Relaxed point defects in Co3S4 (Fd-3m)

Each is one defect in a periodic cell, named by the atoms that it adds and removes. Nearby atoms may have rearranged, and its site needn't be the most stable one. Unless it was free, the lattice is the bulk crystal's, which may come from another functional.

One interstitial As atom (AsCo30S40, net moment 1 μB), relaxed in r2SCAN with the lattice free:
71
Lattice="-0.0205 -9.4942 -0.0331 9.4842 -4.7099 4.7391 -4.7389 -4.7242 9.4577" pbc="T T T"
S 0.131 -2.284 0.15
Co 1.202 -8.3 1.186
S 2.297 -2.445 2.286
Co 4.728 -7.096 2.357
Co 2.397 -4.716 2.376
Co 0.023 -2.289 2.442
S -0.12 -9.56 2.489
S 2.478 -6.982 2.484
S 4.628 -4.849 2.506
S 0.128 -4.584 2.451
Co 3.548 -10.634 3.543
Co -1.252 -5.962 3.598
S -0.138 -11.698 4.636
S -2.265 -9.571 4.597
S 6.973 -9.573 4.601
S 4.614 -6.996 4.628
S 2.475 -4.837 4.645
Co 7.067 -11.84 4.705
Co -0.017 -9.456 4.744
Co 2.362 -7.09 4.735
Co 4.728 -4.734 4.747
S 4.82 -11.961 4.825
S 2.243 -9.344 4.838
S 0.102 -7.212 4.852
S 6.964 -4.598 4.862
As 9.177 -9.218 4.968
Co 1.165 -13.019 5.905
Co 5.895 -8.218 5.993
S 4.834 -14.099 6.969
S -2.522 -11.938 6.979
S 6.976 -11.927 6.964
S 0.103 -9.357 6.992
S 2.24 -7.209 6.99
Co 7.103 -14.176 7.09
Co 4.712 -11.838 7.075
Co 2.348 -9.466 7.087
Co -0.009 -7.094 7.101
Co -2.395 -4.724 7.108
S 2.465 -11.72 7.19
S 4.593 -9.59 7.164
S -2.264 -6.975 7.206
S 7.256 -6.92 7.226
S -0.128 -4.824 7.209
Co -1.172 -10.698 8.214
Co 3.537 -5.897 8.268
Co -3.674 -10.42 8.497
S -2.27 -14.319 9.323
S 4.624 -11.718 9.317
S 2.468 -9.584 9.334
S -0.108 -6.951 9.349
Co 7.082 -16.535 9.446
Co -0.023 -14.19 9.429
Co 2.354 -11.836 9.443
Co 4.729 -9.472 9.417
S 2.218 -14.089 9.538
S 0.105 -11.933 9.538
S 4.841 -7.229 9.506
Co -2.339 -7.084 9.471
S -2.165 -9.333 9.584
S 6.983 -9.308 9.582
Co 5.939 -12.975 10.618
Co 1.161 -8.289 10.628
S 4.581 -14.375 11.59
Co 4.666 -16.669 11.687
S 0.086 -14.068 11.679
S 2.239 -11.942 11.691
S 4.837 -9.39 11.663
Co 2.333 -14.198 11.792
S 2.411 -16.475 11.886
Co 3.486 -10.591 12.969
S 4.577 -16.775 13.985
